Relaxed point defects in TiSn3O8 (Cmmm)

Each is one defect in a periodic cell, named by the atoms that it adds and removes. Nearby atoms may have rearranged, and its site needn't be the most stable one. Unless it was free, the lattice is the bulk crystal's, which may come from another functional.

One O vacancy (O63Sn24Ti8, charge +2), loosely relaxed in r2SCAN:
95
Lattice="6.6638 -6.677 -6.2961 6.6638 6.677 -6.2961 6.6638 -6.677 6.2961" pbc="T T T"
O 13.326 -1.112 -11.083
O 11.325 0.053 -9.458
O 12.038 -3.255 -9.445
O 14.614 -3.256 -9.445
Sn 13.326 -0.172 -9.298
O 9.994 -4.605 -7.808
O 16.659 -4.605 -7.808
Sn 13.327 -3.379 -7.832
O 9.98 -2.059 -7.789
Sn 9.991 0.01 -7.84
O 9.981 2.074 -7.804
O 13.326 -1.347 -7.705
O 8.587 -6.634 -6.283
O 18.066 -6.635 -6.283
O 11.972 -3.363 -6.283
O 14.68 -3.364 -6.282
Ti 10.03 -3.347 -6.289
Ti 16.622 -3.348 -6.289
O 8.631 0.024 -6.296
O 11.346 0.007 -6.294
O 7.999 3.407 -6.304
O 7.984 -3.452 -6.245
O 13.326 -7.972 -4.796
Sn 9.999 -6.675 -4.752
Sn 16.653 -6.676 -4.752
O 13.326 -5.438 -4.783
O 10.016 -4.621 -4.787
O 16.636 -4.621 -4.787
Sn 6.662 -3.118 -4.752
O 9.956 -2.062 -4.791
O 13.326 -1.293 -4.799
O 6.662 -1.162 -4.767
O 6.662 1.327 -4.789
O 9.983 2.08 -4.79
Sn 6.662 3.379 -4.752
Sn 13.326 -3.371 -4.737
Sn 9.984 0.011 -4.749
Sn 13.326 -6.733 -3.152
O 8.663 -6.624 -3.163
O 5.385 -3.439 -3.197
O 7.939 -3.439 -3.197
Sn 9.998 -3.341 -3.154
Sn 16.654 -3.34 -3.154
O 11.298 -0.002 -3.157
Sn 9.999 -10.002 -3.147
Sn 16.653 -10.003 -3.148
O 11.282 -6.699 -3.144
O 15.371 -6.699 -3.144
O 12.03 -3.353 -3.149
O 14.622 -3.353 -3.149
O 4.628 0.028 -3.149
O 8.697 0.029 -3.148
Sn 6.662 0.071 -3.129
Sn 6.662 -3.365 -1.564
Sn 13.326 -3.413 -1.563
O 13.327 -1.34 -1.61
Sn 3.327 0.011 -1.555
Sn 9.999 0.011 -1.554
Sn 13.326 -10.046 -1.538
O 10.008 -8.736 -1.492
O 13.326 -7.977 -1.477
Sn 9.997 -6.668 -1.544
O 6.662 -5.441 -1.513
O 13.326 -5.431 -1.537
O 10.006 -4.604 -1.508
O 3.339 -2.053 -1.524
O 9.985 -2.053 -1.523
O 6.662 -1.288 -1.54
O 6.662 1.277 -1.488
Ti 13.327 -0.191 -0.222
Ti 6.662 -6.671 0.043
O 8.642 -6.67 0.002
O 11.358 -6.654 -0.001
Ti 13.326 -6.609 -0.019
Ti 3.345 -3.334 -0.002
O 5.313 -3.347 -0.014
O 8.011 -3.347 -0.014
Ti 9.979 -3.335 -0.002
O 11.989 -3.27 -0.008
O 4.674 -0.011 -0.01
Ti 6.663 -0.033 0.004
O 8.65 -0.012 -0.01
O 12.004 -10.128 0.051
O 10.033 -8.739 1.505
Sn 10.004 -6.667 1.545
O 6.662 -5.387 1.486
O 10.006 -4.597 1.506
Sn 6.662 -3.336 1.545
O 3.325 -2.052 1.505
O 9.999 -2.052 1.505
Sn 6.662 -6.66 3.08
O 8.691 -6.678 3.139
O 5.372 -3.356 3.153
O 7.953 -3.356 3.153
O 6.662 -5.451 4.765

One Ti vacancy (O64Sn24Ti7, charge -4), loosely relaxed in r2SCAN:
95
Lattice="6.6638 -6.677 -6.2961 6.6638 6.677 -6.2961 6.6638 -6.677 6.2961" pbc="T T T"
O 13.33 -1.403 -10.888
O 11.269 0 -9.422
Sn 9.993 0.001 -7.854
O 9.982 -4.588 -7.806
O 16.676 -4.588 -7.806
Sn 13.328 -3.328 -7.841
O 10.006 -2.052 -7.81
O 13.328 -1.273 -7.795
O 10.007 2.054 -7.811
O 11.389 -6.676 -6.295
O 17.948 -6.674 -6.296
Ti 9.962 -3.356 -6.297
O 8.023 -3.265 -6.297
O 11.969 -3.343 -6.297
O 14.688 -3.343 -6.297
Ti 6.664 0.001 -6.297
O 8.641 0.002 -6.297
O 11.337 0.001 -6.297
O 8.024 3.265 -6.297
Ti 9.962 3.357 -6.297
O 13.33 -7.957 -4.794
Sn 9.939 -6.676 -4.775
Sn 16.715 -6.676 -4.776
O 13.33 -5.396 -4.794
O 9.981 -4.588 -4.788
O 16.674 -4.588 -4.788
Sn 13.329 -3.329 -4.753
O 10.007 -2.052 -4.784
O 6.665 -1.266 -4.785
O 13.329 -1.273 -4.799
O 6.665 1.266 -4.785
O 10.007 2.054 -4.783
Sn 6.665 -3.347 -4.734
Sn 9.992 0.001 -4.74
Sn 6.665 3.349 -4.734
O 6.666 -5.272 -4.591
O 12.015 -9.892 -3.182
O 14.642 -9.896 -3.181
Sn 6.664 -6.677 -3.238
O 11.291 -6.676 -3.175
Sn 13.328 -6.677 -3.169
O 15.365 -6.677 -3.174
O 12.015 -3.458 -3.182
O 14.642 -3.457 -3.182
O 11.27 -0.001 -3.174
Sn 9.996 -10.013 -3.149
O 8.723 -6.677 -3.124
Sn 3.333 -3.337 -3.149
Sn 9.996 -3.337 -3.149
O 5.351 -3.218 -3.116
O 7.978 -3.216 -3.115
O 4.627 0.001 -3.123
Sn 6.665 0.001 -3.129
O 8.702 0.001 -3.123
O 5.351 3.22 -3.116
O 7.978 3.218 -3.116
Sn 3.333 3.34 -3.149
O 13.327 -1.403 -1.705
Sn 13.328 -10.024 -1.563
Sn 10.001 -6.676 -1.558
Sn 13.328 -3.329 -1.564
O 9.986 -8.728 -1.513
O 13.328 -7.943 -1.513
O 6.664 -5.403 -1.499
O 13.328 -5.41 -1.513
O 9.985 -4.623 -1.514
Sn 6.664 -3.348 -1.545
O 3.318 -2.087 -1.509
O 10.012 -2.087 -1.509
O 6.664 -1.28 -1.504
Sn 3.279 0.001 -1.522
Sn 10.054 0.001 -1.522
O 6.664 1.281 -1.504
Ti 10.031 -10.034 -0.001
O 11.969 -9.941 0
Ti 6.665 -6.676 0
O 8.656 -6.676 -0.001
O 11.352 -6.676 -0.001
O 11.969 -3.412 -0.001
O 5.305 -3.332 0
O 8.024 -3.332 -0.001
Ti 10.03 -3.32 -0.001
O 2.045 0.002 -0.002
Ti 6.665 0.001 -0.001
O 8.604 0.001 -0.002
O 9.986 -8.728 1.513
O 6.665 -5.403 1.497
O 9.986 -4.623 1.513
Sn 6.664 -3.347 1.544
O 3.317 -2.087 1.507
O 10.011 -2.087 1.508
Sn 10 -6.676 1.556
O 8.724 -6.675 3.125
Sn 6.665 -6.677 3.238
O 6.657 -5.272 4.589

One Ti vacancy (O64Sn24Ti7, charge -3, atomic moments summing to 0.8 μB), loosely relaxed in r2SCAN:
95
Lattice="6.6638 -6.677 -6.2961 6.6638 6.677 -6.2961 6.6638 -6.677 6.2961" pbc="T T T"
O 13.331 -1.386 -10.92
O 11.272 0.001 -9.43
Sn 9.995 0.001 -7.851
O 9.98 -4.596 -7.801
O 16.677 -4.596 -7.801
Sn 13.328 -3.329 -7.843
O 10.006 -2.054 -7.811
O 13.328 -1.272 -7.799
O 10.007 2.056 -7.812
O 17.972 -6.676 -6.296
O 8.024 -3.273 -6.297
Ti 9.97 -3.347 -6.297
O 11.97 -3.341 -6.297
O 14.686 -3.341 -6.297
Ti 6.665 0.001 -6.297
O 8.643 0.001 -6.297
O 11.34 0.001 -6.297
O 8.024 3.273 -6.297
Ti 9.97 3.348 -6.297
O 13.329 -7.955 -4.795
Sn 9.96 -6.676 -4.767
Sn 16.695 -6.676 -4.767
O 13.328 -5.397 -4.795
O 9.979 -4.596 -4.793
O 16.676 -4.596 -4.793
Sn 13.328 -3.328 -4.75
O 10.007 -2.054 -4.782
O 6.665 -1.266 -4.785
O 13.329 -1.272 -4.794
O 6.665 1.267 -4.785
O 10.007 2.056 -4.782
Sn 6.665 -3.342 -4.737
Sn 9.995 0.001 -4.743
Sn 6.665 3.343 -4.737
O 6.667 -5.29 -4.623
O 12.016 -9.912 -3.176
O 14.64 -9.914 -3.175
Sn 6.665 -6.677 -3.227
O 11.292 -6.676 -3.167
Sn 13.328 -6.677 -3.165
O 15.364 -6.677 -3.167
O 12.016 -3.438 -3.175
O 14.64 -3.438 -3.175
O 11.273 -0.001 -3.164
O 8.721 -6.676 -3.133
Sn 3.333 -3.337 -3.149
Sn 9.996 -3.337 -3.149
O 5.353 -3.237 -3.122
O 7.976 -3.236 -3.122
O 4.628 0.001 -3.131
Sn 6.665 0.001 -3.132
O 8.701 0.001 -3.13
O 5.353 3.238 -3.122
O 7.976 3.238 -3.122
Sn 3.333 3.34 -3.149
O 13.329 -1.385 -1.673
Sn 13.328 -10.019 -1.561
Sn 9.999 -6.676 -1.554
Sn 13.329 -3.334 -1.56
O 9.986 -8.731 -1.515
O 13.329 -7.943 -1.513
O 6.665 -5.404 -1.504
O 13.328 -5.41 -1.513
O 9.986 -4.621 -1.516
Sn 6.664 -3.347 -1.547
O 3.316 -2.079 -1.504
O 10.013 -2.079 -1.504
O 6.664 -1.278 -1.503
Sn 3.298 0.001 -1.531
Sn 10.033 0.002 -1.531
O 6.664 1.28 -1.503
Ti 10.024 -10.025 -0.001
O 11.969 -9.949 0
Ti 6.665 -6.676 -0.001
O 8.653 -6.676 -0.001
O 11.351 -6.676 -0.001
O 11.969 -3.403 -0.001
O 5.306 -3.335 -0.001
O 8.023 -3.335 -0.001
Ti 10.023 -3.328 -0.001
O 2.016 0.001 -0.001
O 4.712 0.001 0
Ti 6.664 0.001 -0.001
O 8.616 0.001 -0.002
O 9.986 -8.731 1.514
O 6.665 -5.404 1.502
O 9.986 -4.621 1.514
Sn 6.664 -3.347 1.546
O 3.316 -2.079 1.503
O 10.013 -2.079 1.503
Sn 9.999 -6.676 1.553
O 8.721 -6.676 3.132
Sn 3.332 -3.337 3.147
Sn 6.665 -6.676 3.226
O 6.662 -5.29 4.622

One Sn vacancy (O64Sn23Ti8, charge -4), loosely relaxed in r2SCAN:
95
Lattice="6.6638 -6.677 -6.2961 6.6638 6.677 -6.2961 6.6638 -6.677 6.2961" pbc="T T T"
O 13.33 -1.31 -11.051
Sn 9.996 -3.339 -9.432
O 12.035 -3.337 -9.443
O 14.623 -3.338 -9.442
O 11.289 0.03 -9.441
O 10.072 -4.637 -7.842
O 16.586 -4.638 -7.842
Sn 13.329 -3.339 -7.837
O 10.072 -2.04 -7.84
O 13.329 -1.261 -7.818
Sn 9.999 -0.005 -7.843
O 9.948 2.05 -7.771
O 8.15 -3.34 -6.451
O 8.662 -6.661 -6.299
O 17.997 -6.662 -6.299
Ti 9.903 -3.337 -6.273
O 11.991 -3.34 -6.307
O 14.668 -3.34 -6.308
O 8.662 -0.015 -6.299
O 11.357 0.022 -6.291
O 8.023 3.337 -6.291
Ti 6.666 -6.552 -6.224
Ti 6.665 -0.124 -6.225
O 13.33 -7.946 -4.772
O 6.666 -5.485 -4.82
O 13.33 -5.408 -4.784
O 10.053 -4.63 -4.784
O 16.606 -4.63 -4.785
Sn 13.329 -3.339 -4.768
O 10.053 -2.046 -4.786
O 13.33 -1.269 -4.785
O 6.666 -1.194 -4.822
O 6.666 1.308 -4.752
O 9.995 2.059 -4.774
Sn 9.994 -6.671 -4.748
Sn 16.665 -6.672 -4.748
Sn 9.994 -0.004 -4.747
Sn 6.665 3.338 -4.749
Sn 6.665 -6.653 -3.166
O 11.291 -6.693 -3.15
O 15.368 -6.693 -3.15
Sn 3.368 -3.338 -3.153
Sn 9.964 -3.339 -3.153
O 12.02 -3.338 -3.16
O 14.639 -3.338 -3.161
Sn 6.665 -0.03 -3.166
Sn 9.998 -10.015 -3.135
O 12.039 -10.015 -3.145
O 14.619 -10.015 -3.144
O 8.705 -6.647 -3.145
Sn 13.329 -6.648 -3.127
O 5.3 -3.334 -3.08
O 8.031 -3.333 -3.08
O 4.625 -0.033 -3.145
O 8.705 -0.032 -3.145
O 11.291 0.015 -3.15
Sn 13.329 -0.03 -3.127
Sn 6.665 -3.34 -1.674
Sn 13.33 -3.339 -1.554
Sn 13.328 -10.016 -1.477
O 9.922 -8.716 -1.545
O 13.329 -7.95 -1.523
Sn 9.996 -6.683 -1.547
O 6.665 -5.421 -1.494
O 13.329 -5.378 -1.531
O 10.046 -4.628 -1.474
O 3.283 -2.049 -1.472
O 10.047 -2.049 -1.473
O 6.665 -1.258 -1.492
O 13.329 -1.299 -1.531
Sn 3.335 0.007 -1.547
Sn 9.997 0.006 -1.547
O 6.665 1.26 -1.522
O 11.845 -10.016 -0.154
Ti 10.092 -10.016 0.022
Ti 6.666 -6.666 -0.012
O 8.639 -6.655 0.005
O 11.333 -6.692 -0.003
Ti 3.342 -3.337 -0.017
O 5.316 -3.339 -0.011
O 8.015 -3.339 -0.011
Ti 9.989 -3.338 -0.017
O 11.972 -3.339 0.005
O 4.693 -0.021 0.005
Ti 6.665 -0.009 -0.012
O 8.638 -0.021 0.005
O 9.941 -8.724 1.51
Sn 10.001 -6.682 1.548
O 6.666 -5.409 1.525
O 10 -4.618 1.521
Sn 6.665 -3.338 1.539
O 3.332 -2.059 1.52
O 9.999 -2.059 1.52
O 8.704 -6.662 3.146
O 6.665 -5.404 4.773

One Sn vacancy (O64Sn23Ti8, charge -3, atomic moments summing to 0.8 μB), loosely relaxed in r2SCAN:
95
Lattice="6.6638 -6.677 -6.2961 6.6638 6.677 -6.2961 6.6638 -6.677 6.2961" pbc="T T T"
O 13.33 -1.312 -11.059
Sn 9.996 -3.339 -9.431
O 12.034 -3.338 -9.442
O 14.624 -3.338 -9.442
O 11.29 0.028 -9.443
O 10.068 -4.636 -7.837
O 16.591 -4.636 -7.837
Sn 13.329 -3.339 -7.837
O 10.068 -2.041 -7.837
O 13.329 -1.261 -7.812
Sn 9.998 -0.008 -7.844
O 9.964 2.054 -7.782
O 8.144 -3.34 -6.441
O 8.661 -6.666 -6.298
O 17.997 -6.667 -6.299
Ti 9.898 -3.337 -6.28
O 11.987 -3.339 -6.307
O 14.672 -3.339 -6.306
O 8.662 -0.012 -6.299
O 11.357 0.023 -6.294
O 8.027 3.339 -6.295
Ti 6.666 -6.552 -6.226
Ti 6.665 -0.125 -6.226
O 13.329 -7.947 -4.775
O 6.665 -5.481 -4.813
O 13.33 -5.409 -4.786
O 10.042 -4.629 -4.779
O 16.617 -4.629 -4.779
Sn 13.329 -3.339 -4.774
O 10.045 -2.049 -4.779
O 13.329 -1.269 -4.786
O 6.665 -1.195 -4.814
O 6.666 1.313 -4.761
O 9.997 2.061 -4.777
Sn 9.996 -6.677 -4.747
Sn 16.663 -6.677 -4.748
Sn 9.995 -0.001 -4.748
Sn 6.665 3.338 -4.749
Sn 6.665 -6.672 -3.168
O 11.291 -6.69 -3.15
O 15.368 -6.69 -3.15
Sn 3.338 -3.34 -3.154
Sn 9.992 -3.34 -3.155
O 12.03 -3.338 -3.162
O 14.628 -3.338 -3.162
Sn 6.665 -0.008 -3.169
O 11.291 0.013 -3.15
Sn 9.998 -10.015 -3.135
O 12.038 -10.016 -3.141
O 14.621 -10.015 -3.141
Sn 13.329 -6.651 -3.127
O 8.705 -6.65 -3.147
O 5.308 -3.331 -3.089
O 8.022 -3.331 -3.089
O 4.626 -0.028 -3.147
O 8.705 -0.028 -3.147
Sn 13.329 -0.027 -3.127
Sn 6.665 -3.34 -1.632
Sn 13.329 -3.339 -1.551
Sn 13.329 -10.015 -1.478
O 9.927 -8.718 -1.541
O 13.329 -7.95 -1.519
Sn 9.997 -6.685 -1.548
O 6.665 -5.411 -1.509
O 13.329 -5.377 -1.531
O 10.03 -4.623 -1.486
O 3.301 -2.054 -1.486
O 10.03 -2.054 -1.486
O 6.665 -1.267 -1.507
O 13.329 -1.299 -1.531
Sn 3.334 0.008 -1.549
Sn 9.997 0.008 -1.549
O 6.665 1.26 -1.517
O 11.851 -10.016 -0.144
Ti 10.097 -10.015 0.016
Ti 6.666 -6.668 -0.006
O 8.638 -6.654 0.002
O 11.333 -6.688 -0.003
Ti 3.341 -3.339 -0.009
O 5.316 -3.339 -0.008
O 8.015 -3.339 -0.008
Ti 9.991 -3.34 -0.009
O 11.967 -3.338 0.001
O 4.693 -0.023 0.002
Ti 6.665 -0.008 -0.006
O 8.638 -0.022 0.002
O 9.95 -8.726 1.517
Sn 9.999 -6.678 1.548
O 6.666 -5.407 1.522
O 9.998 -4.616 1.518
Sn 6.665 -3.338 1.549
O 3.334 -2.061 1.518
O 9.997 -2.061 1.518
O 8.704 -6.665 3.146
O 6.665 -5.404 4.778

One interstitial O atom (O65Sn24Ti8, charge -2), loosely relaxed in r2SCAN:
97
Lattice="6.6638 -6.677 -6.2961 6.6638 6.677 -6.2961 6.6638 -6.677 6.2961" pbc="T T T"
O 13.289 -1.284 -11.105
O 14.616 -3.156 -9.449
O 11.282 -0.008 -9.447
Sn 13.309 -0.016 -9.449
O 10.009 -4.645 -7.856
Sn 13.339 -3.349 -7.854
O 10.002 -2.078 -7.829
O 13.29 -1.283 -7.791
Sn 9.994 -0.02 -7.826
O 9.99 2.045 -7.814
O 16.792 -4.607 -7.705
O 8.019 -3.365 -6.295
Ti 10.014 -3.401 -6.291
O 12.01 -3.442 -6.331
O 14.684 -3.345 -6.294
O 8.622 -0.012 -6.28
O 11.331 0.022 -6.265
Ti 13.276 -0.004 -6.293
O 8.018 3.334 -6.308
O 10.227 -2.09 -5.032
O 10.117 2.069 -4.891
O 13.33 -7.967 -4.785
Sn 16.658 -6.7 -4.771
O 6.618 -5.43 -4.808
O 13.322 -5.417 -4.777
O 9.99 -4.608 -4.752
O 16.657 -4.633 -4.787
Sn 13.297 -3.35 -4.751
O 6.678 -1.286 -4.788
O 13.318 -1.291 -4.786
O 6.624 1.258 -4.824
Sn 9.965 -6.682 -4.744
Sn 6.662 -3.361 -4.744
Sn 9.901 -0.036 -4.674
Sn 6.673 3.328 -4.748
O 8.667 -6.707 -3.153
O 11.277 -6.699 -3.152
Sn 13.32 -6.702 -3.152
O 15.362 -6.685 -3.151
O 7.918 -3.633 -3.152
O 14.596 -3.359 -3.152
Sn 16.644 -3.37 -3.152
O 5.357 -3.344 -3.151
O 11.983 -3.309 -3.153
Sn 9.921 -3.159 -3.156
O 8.954 -1.281 -3.161
O 4.709 -0.03 -3.151
Sn 6.841 -0.012 -3.151
O 11.294 0.034 -3.151
Sn 13.327 -0.01 -3.152
Sn 9.958 3.203 -3.152
O 5.384 3.32 -3.153
O 8.688 0.976 -3.14
Sn 13.321 -10.025 -1.55
Sn 9.964 -6.685 -1.561
O 9.988 -4.61 -1.556
Sn 6.662 -3.36 -1.559
Sn 13.295 -3.352 -1.555
Sn 3.367 -0.017 -1.574
Sn 9.896 -0.039 -1.632
O 9.988 -8.762 -1.53
O 13.33 -7.966 -1.517
O 6.62 -5.43 -1.497
O 13.321 -5.418 -1.527
O 3.334 -2.074 -1.536
O 6.684 -1.286 -1.516
O 13.316 -1.292 -1.518
O 6.617 1.259 -1.475
O 10.216 -2.092 -1.278
Ti 10.003 -10.006 -0.015
O 11.994 -9.976 0.015
O 8.646 -6.683 0.013
O 11.337 -6.701 -0.024
Ti 13.302 -6.674 0.004
O 8.017 -3.367 -0.008
Ti 10.011 -3.408 -0.019
O 12.007 -3.443 0.025
Ti 3.337 -3.32 0.007
O 5.328 -3.302 -0.022
O 1.983 -0.006 -0.021
O 4.675 -0.025 0.016
Ti 6.638 0.007 -0.01
O 8.624 -0.009 -0.021
O 11.33 0.017 -0.041
Ti 13.271 -0.007 -0.012
O 9.999 -8.751 1.531
O 6.671 -5.408 1.513
O 10.009 -4.647 1.549
Sn 6.656 -3.347 1.544
O 3.326 -2.084 1.52
O 10.003 -2.079 1.521
Sn 10.031 -6.697 1.568
O 8.705 -6.71 3.145
O 5.348 -3.359 3.145
O 7.948 -3.348 3.144
Sn 10 -3.342 3.142
O 6.67 -5.409 4.777

One interstitial O atom (O65Sn24Ti8, charge -1, atomic moments summing to 0.9 μB), loosely relaxed in r2SCAN:
97
Lattice="6.6638 -6.677 -6.2961 6.6638 6.677 -6.2961 6.6638 -6.677 6.2961" pbc="T T T"
O 13.31 -1.291 -11.098
O 14.634 -3.25 -9.448
O 11.281 -0.02 -9.447
Sn 13.308 -0.021 -9.449
Sn 10.004 3.318 -9.448
Sn 13.34 -3.356 -7.851
O 10.013 -4.636 -7.832
O 10.002 -2.079 -7.812
O 13.309 -1.29 -7.799
Sn 9.989 -0.018 -7.834
O 10.001 2.047 -7.811
O 16.797 -4.597 -7.734
O 11.33 -6.689 -6.28
O 8.031 -3.361 -6.296
Ti 10.022 -3.386 -6.295
O 12.001 -3.395 -6.315
O 14.693 -3.359 -6.303
O 8.626 -0.014 -6.279
O 11.331 -0.009 -6.276
Ti 13.291 -0.013 -6.295
O 8.029 3.32 -6.297
O 10.142 -2.108 -4.881
O 10.123 2.077 -4.863
O 13.331 -7.97 -4.785
Sn 16.654 -6.695 -4.764
O 6.643 -5.424 -4.797
O 13.329 -5.42 -4.781
O 9.997 -4.628 -4.776
O 16.665 -4.631 -4.788
Sn 6.672 -3.358 -4.751
Sn 13.332 -3.357 -4.754
O 6.604 -1.294 -4.821
O 13.321 -1.295 -4.786
O 6.618 1.253 -4.811
Sn 9.966 -6.693 -4.746
Sn 9.928 -0.019 -4.709
Sn 6.676 3.321 -4.749
O 8.671 -6.695 -3.153
O 11.276 -6.696 -3.152
Sn 13.317 -6.699 -3.152
O 15.361 -6.694 -3.152
O 7.965 -3.477 -3.153
O 5.38 -3.364 -3.151
O 12.036 -3.357 -3.152
O 14.627 -3.353 -3.153
Sn 9.995 -3.282 -3.154
O 8.691 -1.047 -3.17
O 4.671 -0.019 -3.153
Sn 6.762 -0.029 -3.152
O 11.263 -0.025 -3.152
Sn 13.318 -0.019 -3.152
Sn 3.342 3.333 -3.153
O 5.383 3.332 -3.152
Sn 10.003 3.279 -3.151
O 8.695 0.97 -3.134
Sn 9.964 -6.691 -1.56
Sn 6.673 -3.358 -1.553
Sn 13.333 -3.358 -1.551
Sn 3.351 -0.018 -1.565
Sn 9.929 -0.017 -1.593
Sn 13.335 -10.03 -1.55
O 9.994 -8.752 -1.524
O 13.331 -7.97 -1.519
O 6.643 -5.424 -1.508
O 13.329 -5.42 -1.523
O 9.996 -4.626 -1.53
O 3.347 -2.073 -1.531
O 6.613 -1.293 -1.486
O 13.32 -1.295 -1.518
O 6.609 1.253 -1.49
O 10.132 -2.105 -1.428
Ti 10.021 -10.018 -0.008
O 11.998 -10.005 0.007
O 8.636 -6.686 0.01
O 11.329 -6.685 -0.026
Ti 13.288 -6.688 0.002
O 8.03 -3.362 -0.008
Ti 10.021 -3.385 -0.01
O 12 -3.395 0.009
Ti 3.356 -3.342 0
O 5.333 -3.329 -0.014
O 1.973 -0.01 -0.019
Ti 6.625 -0.008 -0.009
O 8.627 -0.011 -0.024
O 11.331 -0.011 -0.026
Ti 13.292 -0.014 -0.009
O 10.011 -8.75 1.523
O 6.655 -5.415 1.516
O 10.012 -4.636 1.525
Sn 6.671 -3.352 1.542
O 3.331 -2.077 1.517
O 10.001 -2.079 1.506
Sn 10.013 -6.695 1.556
O 8.7 -6.696 3.144
O 7.965 -3.357 3.144
O 5.376 -3.346 3.144
O 6.655 -5.416 4.773

One interstitial Ti atom (O64Sn24Ti9, charge +4), loosely relaxed in r2SCAN:
97
Lattice="6.6638 -6.677 -6.2961 6.6638 6.677 -6.2961 6.6638 -6.677 6.2961" pbc="T T T"
O 13.376 -1.277 -11.098
O 11.331 -0.106 -9.471
O 11.991 -3.245 -9.408
Sn 13.361 -0.047 -9.43
O 10.067 -4.626 -7.873
Sn 13.368 -3.344 -7.871
Sn 10.133 0.119 -7.891
O 16.701 -4.6 -7.819
O 13.369 -1.292 -7.779
O 10.037 2.11 -7.826
O 9.759 -2.036 -7.631
O 8.678 -6.59 -6.293
O 11.36 -6.592 -6.291
Ti 13.372 -6.644 -6.29
O 15.315 -6.619 -6.291
Ti 10.228 -3.684 -6.302
O 7.979 -3.514 -6.293
O 14.673 -3.394 -6.291
Ti 16.606 -3.353 -6.29
O 12.007 -3.327 -6.291
Ti 8.332 -1.67 -6.264
O 11.357 -0.027 -6.289
O 8.682 0.174 -6.293
O 7.982 3.252 -6.293
O 9.753 -2.026 -4.937
O 6.907 -1.313 -4.939
O 13.369 -7.958 -4.797
Sn 16.672 -6.673 -4.755
O 6.624 -5.456 -4.756
O 13.325 -5.401 -4.761
O 16.699 -4.601 -4.764
O 13.372 -1.291 -4.803
O 10.037 2.117 -4.756
Sn 10.036 -6.721 -4.736
O 10.062 -4.618 -4.718
Sn 6.52 -3.471 -4.687
Sn 13.367 -3.345 -4.712
Sn 10.14 0.132 -4.686
O 6.598 1.278 -4.719
Sn 6.624 3.382 -4.736
Sn 16.614 -9.968 -3.165
O 11.993 -9.91 -3.176
O 8.717 -6.659 -3.175
Sn 13.374 -6.726 -3.164
O 7.918 -3.349 -3.175
O 11.99 -3.243 -3.176
O 4.67 -0.096 -3.176
O 8.742 0.01 -3.175
Sn 13.363 -0.043 -3.151
O 7.943 3.319 -3.176
Sn 9.963 -9.968 -3.133
O 14.582 -10.02 -3.112
O 11.333 -6.771 -3.112
O 15.405 -6.673 -3.112
O 14.606 -3.353 -3.11
Sn 9.95 -3.295 -3.122
O 5.326 -3.236 -3.108
O 11.334 -0.103 -3.108
Sn 6.709 -0.042 -3.12
Sn 13.191 -10.136 -1.595
Sn 9.956 -6.671 -1.574
O 13.255 -5.392 -1.575
Sn 13.285 -3.291 -1.551
Sn 3.375 -0.049 -1.551
O 9.953 -8.724 -1.483
O 6.623 -5.416 -1.522
O 10.003 -4.616 -1.523
Sn 6.652 -3.343 -1.532
O 3.288 -2.065 -1.485
O 9.955 -2.059 -1.489
O 6.704 -1.279 -1.489
O 13.371 -1.275 -1.485
Sn 10.008 0.004 -1.532
O 6.657 1.278 -1.523
O 13.566 -7.982 -1.336
O 11.967 -9.989 0.007
Ti 6.718 -6.662 0.006
O 11.315 -6.69 0.005
O 8.65 -6.621 0.005
Ti 13.095 -6.337 -0.003
O 8.009 -3.397 0.005
Ti 9.952 -3.371 0.005
O 11.964 -3.421 0.006
Ti 3.306 -3.312 0.004
O 5.296 -3.321 0.005
Ti 0.026 -0.027 0.004
O 11.363 -0.018 0.005
O 9.952 -8.726 1.493
O 6.624 -5.415 1.532
O 9.999 -4.615 1.534
Sn 6.652 -3.343 1.541
O 3.285 -2.062 1.494
O 9.955 -2.058 1.499
Sn 9.955 -6.67 1.584
Sn 9.961 -9.973 3.145
O 8.718 -6.664 3.187
O 6.622 -5.449 4.766
